Relaxed structures from a DFT study of Fe on Si's site in GeSi3 (P-4m2)

They can include metastable forms and reference structures, such as a clean host or a free molecule. Learned potentials proposed many of the starting structures, and made any amorphous part.

A periodic cell (FeGe12Si35, charge -2), relaxed in r2SCAN:
48
Lattice="-3.8855 -7.7711 -5.4926 3.8855 -7.7711 5.4926 -7.7711 3.8855 5.4926" pbc="T T T"
Ge -3.91 -7.737 -5.441
Si -5.953 -5.821 -2.726
Si -1.93 -7.493 -1.618
Si -1.953 -4.17 -1.614
Si -1.939 -11.629 -1.402
Si -5.828 -7.771 -1.403
Si -5.854 -3.873 -1.385
Ge -0.065 -7.751 -0.073
Ge -3.818 -7.745 -0.069
Ge -3.823 -3.914 -0.073
Ge -0.066 -3.91 -0.078
Ge -3.894 -11.646 0.004
Ge -7.754 -7.77 0.032
Ge -0.023 -11.686 0.055
Ge -7.759 -3.832 0.087
Si -3.892 -9.683 1.383
Si -0.019 -9.692 1.373
Si -7.75 -5.825 1.43
Si -3.893 -5.829 1.387
Si 0.004 -5.831 1.38
Si -3.81 -1.97 1.363
Si 0.036 -1.964 1.362
Si -0.075 -13.601 1.59
Si -7.709 -1.939 1.624
Fe -9.723 -1.94 2.458
Si -1.953 -9.71 2.739
Si -9.702 -5.761 2.748
Si -1.94 -5.831 2.736
Si -1.897 -1.937 2.722
Si 1.902 -9.783 2.757
Si -5.814 -9.705 2.777
Si -5.805 -5.837 2.785
Si 1.929 -5.829 2.754
Si -5.688 -1.95 2.755
Si -1.963 -7.772 4.091
Si 1.935 -7.796 4.093
Si -5.807 -3.882 4.113
Si -1.942 -3.882 4.074
Si -5.81 -0.012 4.11
Si -5.827 -11.636 4.153
Si -5.826 -7.78 4.153
Ge -0.013 -7.77 5.498
Ge -3.871 -3.895 5.524
Ge -3.87 -7.816 5.574
Si -3.916 -5.835 6.929
Si -0.081 -5.822 6.904
Si -3.881 -1.945 6.924
Si -1.984 -5.816 8.288

A periodic cell (FeGe12Si35, charge -2, atomic moments summing to 1.7 μB), relaxed in r2SCAN:
48
Lattice="-3.8855 -7.7711 -5.4926 3.8855 -7.7711 5.4926 -7.7711 3.8855 5.4926" pbc="T T T"
Si -5.821 -5.832 -2.784
Si -1.943 -9.628 -2.735
Si -1.944 -11.619 -1.426
Si -5.817 -7.752 -1.404
Si -1.933 -7.59 -1.432
Si -1.942 -4.071 -1.437
Si -5.819 -3.902 -1.415
Ge -3.88 -11.653 0.001
Ge -0.027 -11.681 0.002
Ge -7.772 -7.757 -0.001
Ge -3.856 -7.766 0.002
Ge -0.022 -7.776 0.006
Ge -7.745 -3.855 0.005
Ge -3.862 -3.884 -0.003
Ge -0.021 -3.872 -0.007
Si -3.893 -9.713 1.407
Si 0.004 -9.733 1.387
Si -7.775 -5.808 1.402
Si -3.898 -5.822 1.413
Si 0.014 -5.821 1.398
Si -3.876 -1.942 1.413
Si 0.013 -1.923 1.395
Si 0.059 -13.597 1.458
Si -7.844 -1.942 1.475
Si -1.936 -9.723 2.741
Si -1.934 -5.821 2.742
Fe -9.726 -1.944 2.701
Si -5.833 -1.937 2.718
Si 1.93 -9.804 2.757
Si -5.829 -9.717 2.763
Si -5.834 -5.825 2.763
Si 1.939 -5.827 2.751
Si -1.927 -1.929 2.751
Si -5.83 -11.663 4.108
Si -5.833 -7.77 4.108
Si -1.941 -7.769 4.073
Si 1.944 -7.811 4.071
Si -5.842 -3.869 4.09
Si -1.945 -3.881 4.09
Si -5.836 -0.006 4.084
Ge -3.865 -7.803 5.5
Ge 0.004 -7.778 5.489
Ge 3.864 -7.751 5.496
Ge -3.899 -3.893 5.501
Si -3.903 -5.85 6.894
Si -0.012 -5.834 6.896
Si -3.884 -1.938 6.895
Si -1.957 -5.828 8.24

A periodic cell (FeGe12Si35, charge -2, atomic moments summing to 3.2 μB), relaxed in r2SCAN:
48
Lattice="-3.8855 -7.7711 -5.4926 3.8855 -7.7711 5.4926 -7.7711 3.8855 5.4926" pbc="T T T"
Si -5.809 -5.832 -2.776
Si -1.937 -9.696 -2.726
Fe -1.948 -5.815 -2.725
Si -1.943 -11.651 -1.422
Si -5.814 -7.759 -1.403
Si -1.937 -7.73 -1.45
Si -5.816 -3.9 -1.413
Si -1.935 -3.909 -1.436
Ge -3.882 -11.66 0.004
Ge -0.02 -11.682 0.006
Ge -7.769 -7.762 -0.005
Ge -3.854 -7.792 0
Ge -0.029 -7.796 -0.002
Ge -7.747 -3.859 0.005
Ge -3.861 -3.865 0
Ge -0.027 -3.854 0.006
Si 0.056 -13.61 1.439
Si -3.899 -9.721 1.416
Si 0.008 -9.73 1.399
Si -7.774 -5.818 1.397
Si -3.886 -5.827 1.386
Si 0.005 -5.826 1.374
Si -7.831 -1.941 1.449
Si -3.892 -1.938 1.422
Si 0.018 -1.926 1.412
Si -1.937 -9.722 2.745
Si -5.825 -5.826 2.747
Si -1.933 -5.822 2.731
Si 1.934 -5.829 2.739
Si -5.848 -1.929 2.734
Si -1.931 -1.929 2.749
Si -5.835 -9.723 2.766
Si 1.935 -9.727 2.761
Si -5.834 -11.666 4.109
Si -5.833 -7.767 4.098
Si -1.942 -7.763 4.07
Si 1.938 -7.779 4.072
Si -5.843 -3.874 4.085
Si -1.941 -3.883 4.083
Si -5.846 0.001 4.095
Ge -3.869 -7.794 5.497
Ge -0.004 -7.775 5.493
Ge 3.861 -7.756 5.499
Ge -3.893 -3.891 5.491
Si -3.899 -5.838 6.891
Si -0.008 -5.835 6.9
Si -3.884 -1.942 6.89
Si -1.953 -5.826 8.244

A periodic cell (FeGe12Si35), relaxed in r2SCAN:
48
Lattice="-3.8855 -7.7711 -5.4926 3.8855 -7.7711 5.4926 -7.7711 3.8855 5.4926" pbc="T T T"
Si -5.795 -5.822 -2.739
Fe -1.936 -5.82 -2.684
Si -1.952 -7.719 -1.474
Si -1.954 -3.934 -1.466
Si -1.929 -11.663 -1.388
Si -5.827 -7.766 -1.41
Si -5.844 -3.875 -1.39
Ge -3.879 -11.653 -0.001
Ge -3.876 -7.761 -0.017
Ge -11.639 -3.872 0.021
Ge -7.794 -3.871 0.021
Ge -3.881 -3.892 -0.014
Si -3.881 -9.71 1.395
Si -0.003 -9.711 1.397
Si -7.772 -5.831 1.391
Si -3.885 -5.827 1.397
Si -0.009 -5.833 1.394
Si -3.902 -1.945 1.399
Si -0.011 -1.946 1.389
Si 0.138 -13.596 1.508
Si -7.903 -1.938 1.486
Si -5.828 -9.712 2.741
Si -1.942 -9.711 2.749
Si -9.717 -5.83 2.721
Si -5.831 -5.825 2.741
Si -1.946 -5.831 2.75
Si -5.863 -1.947 2.741
Si -1.948 -1.941 2.743
Si -5.83 -11.654 4.087
Si -5.827 -7.769 4.084
Si -1.953 -7.776 4.099
Si 1.947 -7.765 4.115
Si -5.829 -3.885 4.085
Si -1.936 -3.885 4.082
Si -5.829 -0.004 4.08
Ge -7.747 -7.778 5.511
Ge -3.903 -7.78 5.511
Ge -0.006 -7.772 5.501
Ge -7.791 -3.882 5.461
Ge -3.881 -3.885 5.484
Ge -7.788 -0.009 5.459
Ge -3.886 -0.003 5.482
Si -3.876 -5.825 6.889
Si 0.022 -5.825 6.896
Si -3.886 -1.945 6.888
Si -5.823 -5.825 8.222
Si -1.929 -5.83 8.238
Si -5.833 -1.945 8.228

A periodic cell (FeGe12Si35, atomic moments summing to 2 μB), relaxed in r2SCAN:
48
Lattice="-3.8855 -7.7711 -5.4926 3.8855 -7.7711 5.4926 -7.7711 3.8855 5.4926" pbc="T T T"
Ge -3.894 -7.747 -5.47
Si -5.901 -5.824 -2.744
Si -1.942 -7.742 -1.466
Si -1.963 -3.926 -1.463
Si -1.944 -11.659 -1.398
Si -5.829 -7.767 -1.414
Si -5.848 -3.878 -1.403
Ge -0.012 -11.672 0.016
Ge -7.758 -7.776 0.006
Ge -3.873 -7.764 -0.024
Ge -7.769 -3.856 0.03
Ge -3.883 -3.884 -0.021
Si -3.886 -9.71 1.401
Si -0.012 -9.718 1.387
Si -7.742 -5.826 1.396
Si -3.89 -5.826 1.39
Si -0.015 -5.831 1.377
Si -3.843 -1.941 1.402
Si 0.015 -1.941 1.38
Si -0.035 -13.591 1.519
Si -7.732 -1.942 1.517
Si -1.943 -9.707 2.744
Si -9.694 -5.827 2.705
Si -1.947 -5.826 2.737
Si 1.926 -5.826 2.722
Fe -9.711 -1.94 2.686
Si -1.907 -1.943 2.738
Si -5.826 -9.708 2.756
Si -5.815 -5.834 2.765
Si -5.757 -1.948 2.758
Si -5.83 -11.641 4.116
Si -5.828 -7.779 4.118
Si -1.95 -7.768 4.086
Si 1.936 -7.763 4.102
Si -5.814 -3.888 4.099
Si -1.941 -3.886 4.078
Si -5.815 -0.002 4.097
Ge -7.792 -0.005 5.449
Ge -3.879 -7.794 5.525
Ge -0.01 -7.771 5.496
Ge -7.79 -3.89 5.46
Ge -3.873 -3.891 5.502
Ge -0.006 -3.878 5.49
Si -3.888 -5.834 6.9
Si -0.048 -5.823 6.894
Si -3.885 -1.946 6.901
Si -5.839 -5.831 8.214
Si -1.965 -5.822 8.265

A periodic cell (FeGe12Si35, atomic moments summing to 3.3 μB), relaxed in r2SCAN:
48
Lattice="-3.8855 -7.7711 -5.4926 3.8855 -7.7711 5.4926 -7.7711 3.8855 5.4926" pbc="T T T"
Si -5.84 -5.831 -2.766
Si -1.946 -11.644 -1.406
Si -5.831 -7.76 -1.407
Si -1.944 -7.745 -1.368
Si -5.829 -3.89 -1.411
Si -1.944 -3.91 -1.369
Ge -0.009 -11.655 -0.012
Ge -7.771 -7.766 -0.002
Ge -3.895 -7.773 0.009
Ge 0.004 -7.774 0.007
Ge -7.762 -3.88 -0.006
Ge -3.891 -3.881 0.006
Si -0.003 -13.593 1.419
Si -3.889 -9.724 1.407
Si -0.006 -9.729 1.398
Si -7.766 -5.82 1.4
Si -3.892 -5.827 1.411
Si 0.003 -5.828 1.408
Si -7.772 -1.936 1.424
Si -3.876 -1.932 1.413
Si -0.001 -1.924 1.405
Si -5.827 -9.716 2.75
Si -1.942 -9.716 2.743
Si -9.711 -5.792 2.729
Si -1.943 -5.823 2.745
Fe -9.715 -1.945 2.735
Si -5.817 -1.941 2.741
Si -5.831 -5.827 2.754
Si -1.935 -1.94 2.754
Si -5.828 -11.659 4.092
Si -5.829 -7.775 4.092
Si -1.941 -7.771 4.079
Si 1.94 -7.785 4.09
Si -5.83 -3.882 4.089
Si -1.949 -3.887 4.09
Si -5.823 0.006 4.083
Ge -3.876 -7.773 5.483
Ge -0.002 -7.776 5.487
Ge -3.893 -3.884 5.495
Ge -0.003 -3.882 5.486
Ge -7.759 0.004 5.492
Si -3.887 -5.835 6.889
Si -0.011 -5.829 6.887
Si -3.882 -1.94 6.896
Si -5.833 -5.867 8.22
Si -1.948 -5.828 8.232
Si -5.828 -1.941 8.229
Ge -3.889 -3.885 10.974

A periodic cell (FeGe12Si35, charge -4, atomic moments summing to 1.7 μB), relaxed in r2SCAN:
48
Lattice="-3.8855 -7.7711 -5.4926 3.8855 -7.7711 5.4926 -7.7711 3.8855 5.4926" pbc="T T T"
Si -5.845 -5.838 -2.789
Si -1.944 -9.639 -2.684
Si -1.913 -7.543 -1.547
Si -1.927 -4.116 -1.546
Si -1.942 -11.626 -1.433
Si -5.808 -7.751 -1.394
Si -5.812 -3.916 -1.417
Ge -0.038 -11.702 0.026
Ge -7.767 -7.754 0.016
Ge -3.805 -7.786 -0.035
Ge -0.06 -7.786 -0.018
Ge -3.814 -3.873 -0.041
Ge -7.725 -3.839 0.037
Ge -0.068 -3.844 -0.016
Si -3.898 -9.71 1.411
Si -0.005 -9.733 1.399
Si -7.778 -5.809 1.43
Si -3.889 -5.824 1.37
Si 0.024 -5.812 1.355
Si -3.855 -1.948 1.414
Si 0.038 -1.918 1.41
Si 0.02 -13.617 1.477
Si -7.79 -1.945 1.531
Fe -9.723 -1.941 2.581
Si -1.922 -5.819 2.715
Si -5.787 -1.92 2.74
Si 1.89 -9.789 2.806
Si -5.823 -9.72 2.787
Si -1.943 -9.729 2.751
Si -5.809 -5.829 2.767
Si 1.931 -5.824 2.755
Si -1.915 -1.923 2.751
Si -5.83 -11.664 4.138
Si -5.83 -7.766 4.133
Si -1.95 -7.755 4.062
Si 1.935 -7.802 4.051
Si -5.846 -3.867 4.096
Si -1.948 -3.884 4.083
Si -5.85 0.004 4.114
Ge -3.854 -7.819 5.535
Ge -0.002 -7.777 5.487
Ge 3.845 -7.742 5.508
Ge -3.9 -3.901 5.515
Ge -0.001 -3.892 5.499
Si -3.945 -5.852 6.923
Si -0.053 -5.84 6.909
Si -3.88 -1.939 6.912
Si -1.984 -5.822 8.26

A periodic cell (FeGe12Si35, charge -3, atomic moments summing to 0.9 μB), relaxed in r2SCAN:
48
Lattice="-3.8855 -7.7711 -5.4926 3.8855 -7.7711 5.4926 -7.7711 3.8855 5.4926" pbc="T T T"
Si -5.901 -5.823 -2.758
Si -1.943 -9.629 -2.728
Si -1.945 -4.202 -1.61
Si -1.934 -7.502 -1.541
Si -1.951 -11.614 -1.438
Si -5.816 -7.761 -1.406
Si -5.841 -3.887 -1.392
Ge -3.814 -3.914 -0.066
Ge -0.066 -3.893 -0.074
Ge -0.03 -15.498 0.042
Ge -0.047 -11.682 0.021
Ge -7.759 -7.756 0.017
Ge -3.822 -7.78 -0.036
Ge -0.06 -7.774 -0.038
Ge -7.754 -3.824 0.069
Si -3.905 -9.712 1.402
Si -0.005 -9.716 1.383
Si -7.763 -5.812 1.426
Si -3.895 -5.833 1.385
Si 0.018 -5.822 1.36
Si -3.833 -1.969 1.373
Si 0.035 -1.947 1.365
Si -0.028 -13.559 1.531
Si -7.765 -1.899 1.565
Fe -9.728 -1.99 2.502
Si -1.946 -9.723 2.736
Si -1.925 -5.815 2.713
Si 1.927 -5.824 2.748
Si -5.745 -1.94 2.727
Si -1.906 -1.93 2.72
Si 1.913 -9.822 2.769
Si -5.827 -9.719 2.783
Si -5.811 -5.837 2.778
Si -5.833 -11.651 4.147
Si -5.828 -7.779 4.143
Si -1.944 -7.756 4.051
Si 1.944 -7.808 4.072
Si -5.83 -3.873 4.099
Si -1.947 -3.878 4.07
Si -5.82 -0.009 4.097
Ge -3.841 -7.804 5.526
Ge -0.006 -7.779 5.483
Ge -3.888 -3.892 5.51
Ge -0.006 -3.886 5.487
Si -3.919 -5.84 6.911
Si -0.059 -5.833 6.896
Si -3.883 -1.939 6.911
Si -1.977 -5.82 8.265

A periodic cell (FeGe12Si35, charge -3, atomic moments summing to 2.4 μB), relaxed in r2SCAN:
48
Lattice="-3.8855 -7.7711 -5.4926 3.8855 -7.7711 5.4926 -7.7711 3.8855 5.4926" pbc="T T T"
Si -5.802 -5.832 -2.793
Si -1.938 -9.69 -2.707
Fe -1.953 -5.823 -2.747
Si -1.934 -7.671 -1.486
Si -1.929 -3.981 -1.482
Si -1.938 -11.653 -1.422
Si -5.808 -7.752 -1.406
Si -5.814 -3.908 -1.414
Ge -0.028 -15.518 0.014
Ge -3.88 -11.663 0.006
Ge -0.023 -11.696 0.02
Ge -7.767 -7.755 -0.004
Ge -3.836 -7.787 -0.011
Ge -0.045 -7.793 -0.01
Ge -3.84 -3.866 -0.017
Ge -0.041 -3.85 -0.006
Ge -7.741 -3.842 0.02
Si -3.9 -9.716 1.413
Si 0.011 -9.731 1.399
Si -7.778 -5.811 1.404
Si -3.888 -5.822 1.382
Si 0.008 -5.821 1.364
Si -3.888 -1.943 1.421
Si 0.029 -1.925 1.409
Si 0.096 -13.615 1.465
Si -7.874 -1.939 1.494
Si -1.936 -9.727 2.744
Si -1.929 -5.821 2.728
Si 1.929 -5.828 2.739
Si -5.849 -1.927 2.721
Si -1.926 -1.924 2.745
Si -5.834 -9.724 2.772
Si 1.927 -9.737 2.78
Si -5.822 -5.825 2.753
Si -5.832 -11.669 4.119
Si -5.835 -7.765 4.108
Si -1.948 -7.763 4.068
Si 1.94 -7.78 4.068
Si -5.848 -3.867 4.086
Si -1.942 -3.879 4.082
Si -5.848 -0.002 4.095
Ge -3.868 -7.808 5.513
Ge -0.002 -7.777 5.49
Ge -3.898 -3.892 5.496
Si -3.911 -5.842 6.898
Si -0.014 -5.839 6.904
Si -3.885 -1.937 6.893
Si -1.959 -5.827 8.247

A periodic cell (FeGe12Si35, charge -1, atomic moments summing to 1 μB), relaxed in r2SCAN:
48
Lattice="-3.8855 -7.7711 -5.4926 3.8855 -7.7711 5.4926 -7.7711 3.8855 5.4926" pbc="T T T"
Ge -3.897 -7.74 -5.459
Si -5.894 -5.822 -2.742
Si -1.936 -7.632 -1.527
Si -1.952 -4.027 -1.519
Si -1.941 -11.647 -1.4
Si -5.829 -7.766 -1.41
Si -5.848 -3.877 -1.394
Ge -0.01 -11.682 0.032
Ge -3.889 -11.65 0.002
Ge -7.76 -7.772 0.011
Ge -3.851 -7.751 -0.042
Ge -3.858 -3.902 -0.038
Ge -7.769 -3.849 0.051
Si -3.887 -9.695 1.387
Si -0.015 -9.708 1.379
Si -7.757 -5.827 1.407
Si -3.888 -5.828 1.395
Si -0.004 -5.831 1.385
Si -3.841 -1.956 1.381
Si 0.014 -1.95 1.37
Si -0.003 -13.597 1.545
Si -7.772 -1.942 1.552
Si -1.948 -9.711 2.742
Si 1.922 -9.741 2.736
Si -9.709 -5.802 2.726
Si -1.941 -5.83 2.745
Si 1.932 -5.831 2.741
Fe -9.717 -1.937 2.657
Si -5.755 -1.949 2.741
Si -1.914 -1.939 2.734
Si -5.819 -9.709 2.761
Si -5.817 -5.834 2.765
Si -5.829 -11.642 4.125
Si -5.828 -7.777 4.123
Si -1.958 -7.775 4.093
Si 1.936 -7.78 4.1
Si -5.813 -3.883 4.095
Si -1.94 -3.883 4.079
Si -5.815 -0.009 4.092
Ge -7.803 -3.877 5.445
Ge -7.803 -0.014 5.439
Ge -3.883 -7.801 5.543
Ge -0.011 -7.769 5.499
Ge -3.876 -3.89 5.506
Si -3.897 -5.832 6.908
Si -0.045 -5.823 6.9
Si -3.882 -1.945 6.907
Si -1.965 -5.82 8.268

A periodic cell (FeGe12Si35, charge -1, atomic moments summing to 2.6 μB), relaxed in r2SCAN:
48
Lattice="-3.8855 -7.7711 -5.4926 3.8855 -7.7711 5.4926 -7.7711 3.8855 5.4926" pbc="T T T"
Si -5.822 -5.835 -2.788
Si -1.947 -11.623 -1.425
Si -5.819 -7.751 -1.404
Si -1.935 -7.681 -1.372
Si -1.957 -3.967 -1.361
Si -5.817 -3.907 -1.425
Ge -0.027 -11.672 -0.016
Ge -3.88 -11.648 0.001
Ge -7.774 -7.76 -0.004
Ge -3.876 -7.776 0.02
Ge -0.004 -7.785 0.021
Ge -7.742 -3.867 -0.02
Ge -3.894 -3.868 0.026
Ge -0.011 -3.858 0.013
Si 0.022 -13.6 1.416
Si -3.888 -9.721 1.422
Si 0.01 -9.743 1.392
Si -7.762 -5.807 1.393
Si -3.899 -5.823 1.415
Si 0.003 -5.82 1.393
Si -7.8 -1.95 1.428
Si -3.885 -1.927 1.434
Si 0.013 -1.91 1.41
Si -1.925 -9.724 2.74
Si -1.937 -5.818 2.74
Si 1.929 -5.826 2.737
Si -9.7 -5.75 2.739
Fe -9.721 -1.934 2.721
Si -5.841 -1.935 2.738
Si -5.835 -9.72 2.753
Si -5.832 -5.825 2.765
Si -1.927 -1.931 2.756
Si -5.828 -11.665 4.094
Si -5.834 -7.776 4.097
Si -1.937 -7.768 4.063
Si 1.943 -7.805 4.071
Si -5.838 -3.874 4.095
Si -1.94 -3.883 4.09
Si -5.842 0.002 4.09
Ge -3.863 -7.798 5.477
Ge 0.001 -7.783 5.482
Ge 3.868 -7.762 5.475
Ge -3.891 -3.892 5.498
Si -3.894 -5.855 6.883
Si -0.011 -5.836 6.887
Si -3.892 -1.939 6.893
Si -5.83 -5.908 8.234
Si -1.955 -5.831 8.233

A periodic cell (FeGe12Si35, charge -2, atomic moments summing to 1.8 μB), relaxed in r2SCAN:
48
Lattice="-3.8855 -7.7711 -5.4926 3.8855 -7.7711 5.4926 -7.7711 3.8855 5.4926" pbc="T T T"
Si -5.769 -5.825 -2.79
Si -1.992 -5.82 -2.78
Si -1.941 -9.688 -2.734
Si -1.929 -11.648 -1.422
Si -5.85 -7.74 -1.409
Si -1.914 -7.741 -1.41
Si -5.858 -3.912 -1.404
Si -1.922 -3.903 -1.405
Ge -0.006 -11.821 0.004
Ge -7.772 -7.776 0.017
Ge -3.878 -7.768 -0.024
Ge 0.004 -7.81 0.019
Ge -7.78 -3.858 0.018
Ge -3.884 -3.872 -0.02
Ge -0.002 -3.843 0.018
Si 0 -9.801 1.391
Si -3.877 -9.715 1.376
Si -7.776 -5.817 1.403
Si -3.881 -5.822 1.381
Si 0.005 -5.829 1.391
Si -3.867 -1.94 1.4
Si 0.015 -1.854 1.393
Fe 0.01 -13.606 1.458
Si -7.785 -1.934 1.451
Si -5.812 -9.72 2.728
Si -1.941 -9.737 2.745
Si 1.931 -9.739 2.749
Si -5.817 -5.825 2.736
Si -1.94 -5.834 2.744
Si 1.928 -5.834 2.746
Si -5.813 -1.936 2.741
Si -1.923 -1.92 2.75
Si -5.834 -11.662 4.074
Si -5.843 -7.774 4.071
Si -1.941 -7.787 4.087
Si 1.953 -7.789 4.076
Si -5.827 -3.886 4.085
Si -1.926 -3.879 4.078
Si -5.83 0.006 4.09
Ge -7.77 -11.498 5.487
Ge -3.895 -7.792 5.492
Ge 0.01 -7.763 5.492
Ge -3.878 -3.891 5.49
Ge 0.015 -3.906 5.491
Si -3.899 -5.843 6.889
Si 0.014 -5.837 6.925
Si -3.894 -1.953 6.9
Si -1.948 -5.833 8.22

A periodic cell (FeGe12Si35, charge -2, atomic moments summing to 3.2 μB), relaxed in r2SCAN:
48
Lattice="-3.8855 -7.7711 -5.4926 3.8855 -7.7711 5.4926 -7.7711 3.8855 5.4926" pbc="T T T"
Si -1.949 -9.69 -2.753
Si -5.807 -5.824 -2.767
Si -1.972 -5.818 -2.764
Si -1.919 -11.628 -1.416
Si -5.834 -7.752 -1.422
Si -1.909 -7.745 -1.413
Si -5.866 -3.903 -1.405
Si -1.928 -3.899 -1.417
Ge -0.001 -15.497 0.022
Ge -3.869 -11.67 -0.001
Ge -0.009 -11.702 0.02
Ge -7.764 -7.778 0.006
Ge -3.874 -7.775 -0.02
Ge 0.007 -7.779 0.019
Ge -7.789 -3.861 0.019
Ge -3.886 -3.876 -0.024
Ge 0.001 -3.883 0.009
Fe -0.004 -13.597 1.428
Si -3.886 -9.716 1.391
Si -0.002 -9.735 1.378
Si -7.771 -5.822 1.399
Si -3.879 -5.823 1.379
Si 0.015 -5.831 1.402
Si -7.779 -1.934 1.443
Si -3.868 -1.944 1.391
Si 0.016 -1.926 1.369
Si -1.941 -9.726 2.745
Si 1.923 -9.725 2.741
Si -5.814 -5.827 2.738
Si -1.938 -5.835 2.742
Si -5.807 -1.943 2.74
Si -1.92 -1.934 2.737
Si -5.824 -9.718 2.752
Si 1.941 -5.828 2.764
Si -5.848 -11.677 4.085
Si -5.854 -7.762 4.086
Si -1.944 -7.782 4.09
Si 1.97 -7.79 4.082
Si -5.821 -3.885 4.088
Si -1.928 -3.883 4.078
Si -5.826 -0.003 4.085
Ge -3.898 -7.784 5.493
Ge 0.018 -7.767 5.483
Ge -3.874 -3.892 5.495
Si -3.899 -5.841 6.893
Si 0.005 -5.84 6.911
Si -3.89 -1.948 6.9
Si -1.945 -5.835 8.222

A periodic cell (FeGe12Si35), relaxed in r2SCAN:
48
Lattice="-3.8855 -7.7711 -5.4926 3.8855 -7.7711 5.4926 -7.7711 3.8855 5.4926" pbc="T T T"
Ge -3.877 -7.72 -5.446
Si -5.711 -5.831 -2.812
Si -2.058 -5.832 -2.828
Si -1.928 -11.66 -1.389
Si -5.813 -7.764 -1.42
Si -1.965 -7.77 -1.422
Si -5.801 -3.896 -1.421
Si -1.958 -3.891 -1.427
Ge -3.879 -11.656 0.001
Ge -7.763 -7.767 -0.01
Ge -3.886 -7.78 0.005
Ge -7.752 -3.892 -0.016
Ge -3.877 -3.88 0.002
Ge 0.01 -11.709 0.053
Fe -0.001 -13.606 1.363
Si -3.877 -9.718 1.406
Si 0.007 -9.715 1.422
Si -7.771 -5.829 1.393
Si -3.886 -5.83 1.398
Si 0.001 -5.829 1.407
Si -7.802 -1.948 1.396
Si -3.893 -1.938 1.402
Si -0.004 -1.941 1.417
Si -5.825 -9.716 2.747
Si -9.709 -5.83 2.747
Si -5.831 -5.828 2.746
Si -1.945 -5.828 2.749
Si -5.845 -1.942 2.742
Si -1.935 -9.712 2.757
Si -1.947 -1.944 2.753
Si -5.825 -11.653 4.095
Si -5.83 -7.776 4.094
Si -1.942 -7.769 4.098
Si 1.952 -7.762 4.109
Si -5.83 -3.886 4.083
Si -1.942 -3.887 4.094
Si -5.826 0.002 4.08
Ge -3.887 -7.778 5.497
Ge 0.001 -7.766 5.5
Ge -7.782 -3.882 5.47
Ge -3.89 -3.885 5.495
Ge -7.779 -0.003 5.467
Si -3.877 -5.831 6.891
Si 0.036 -5.822 6.898
Si -3.88 -1.942 6.888
Si -5.814 -5.825 8.247
Si -1.927 -5.826 8.238
Si -5.822 -1.94 8.238

A periodic cell (FeGe12Si35, atomic moments summing to 2 μB), relaxed in r2SCAN:
48
Lattice="-3.8855 -7.7711 -5.4926 3.8855 -7.7711 5.4926 -7.7711 3.8855 5.4926" pbc="T T T"
Si -5.873 -5.822 -2.855
Si -1.94 -11.66 -1.39
Si -1.921 -7.756 -1.416
Si -5.832 -7.745 -1.447
Si -5.833 -3.91 -1.435
Si -1.932 -3.914 -1.422
Ge 0.006 -15.475 0.043
Ge -0.012 -11.718 0.046
Ge -7.759 -7.773 -0.002
Ge -3.885 -7.764 -0.036
Ge -7.753 -3.891 -0.003
Ge -3.885 -3.895 -0.03
Si -3.888 -9.705 1.378
Si -0.005 -9.737 1.448
Si -7.756 -5.835 1.399
Si -3.89 -5.835 1.382
Si 0.002 -5.83 1.409
Si -7.7 -1.943 1.396
Si -3.865 -1.949 1.378
Si 0.021 -1.92 1.437
Fe 0.006 -13.599 1.496
Si -5.82 -9.713 2.741
Si -1.951 -5.828 2.734
Si 1.943 -5.825 2.747
Si -9.662 -1.953 2.654
Si -5.783 -1.95 2.745
Si -1.94 -1.936 2.739
Si -1.963 -9.715 2.75
Si 1.945 -9.722 2.774
Si -9.683 -5.819 2.76
Si -5.82 -5.837 2.751
Si -5.828 -11.643 4.103
Si -5.835 -7.788 4.107
Si -1.954 -7.766 4.081
Si 1.945 -7.756 4.115
Si -5.813 -3.895 4.088
Si -1.952 -3.884 4.074
Si -5.815 -0.003 4.082
Ge -3.883 -7.771 5.499
Ge -0.018 -7.768 5.488
Ge -7.76 -3.903 5.487
Ge -3.88 -3.886 5.501
Ge -0.017 -3.878 5.479
Ge -7.759 0.01 5.48
Si -3.906 -5.829 6.901
Si -0.073 -5.818 6.881
Si -3.883 -1.946 6.898
Si -1.981 -5.825 8.251

A periodic cell (FeGe12Si35, atomic moments summing to 3.3 μB), relaxed in r2SCAN:
48
Lattice="-3.8855 -7.7711 -5.4926 3.8855 -7.7711 5.4926 -7.7711 3.8855 5.4926" pbc="T T T"
Si -5.85 -5.83 -2.744
Si -1.953 -11.658 -1.424
Si -5.84 -7.765 -1.392
Si -1.927 -7.768 -1.395
Si -5.84 -3.889 -1.395
Si -1.934 -3.885 -1.393
Ge -7.775 -7.771 0.013
Ge -3.88 -7.762 -0.009
Ge -7.771 -3.875 0.012
Ge -3.885 -3.877 -0.006
Fe 0 -13.605 1.442
Si 0 -9.771 1.421
Si -3.876 -9.714 1.38
Si -7.77 -5.824 1.404
Si -3.884 -5.823 1.394
Si -0.002 -5.829 1.406
Si -7.758 -1.937 1.422
Si -3.877 -1.942 1.407
Si 0.007 -1.888 1.423
Si -5.816 -9.715 2.721
Si -1.948 -9.725 2.746
Si -5.822 -5.819 2.739
Si -1.945 -5.831 2.744
Si -9.703 -5.808 2.751
Si -9.689 -1.941 2.751
Si -5.815 -1.94 2.751
Si -1.94 -1.929 2.753
Si -5.812 -11.655 4.069
Si -5.813 -7.776 4.067
Si -1.938 -7.777 4.087
Si 1.927 -7.776 4.073
Si -5.823 -3.889 4.091
Si -1.935 -3.885 4.083
Si -5.823 0.006 4.09
Ge -7.769 -7.818 5.437
Ge -3.882 -7.784 5.491
Ge 0 -7.776 5.495
Ge -7.764 -3.907 5.497
Ge -3.878 -3.886 5.489
Ge 0.004 -3.893 5.488
Ge -7.765 0.026 5.491
Si -3.889 -5.835 6.883
Si -0.009 -5.831 6.897
Si -3.887 -1.95 6.892
Si -5.822 -5.851 8.233
Si -1.951 -5.836 8.225
Si -5.834 -1.946 8.224
Ge -3.882 -3.848 10.925
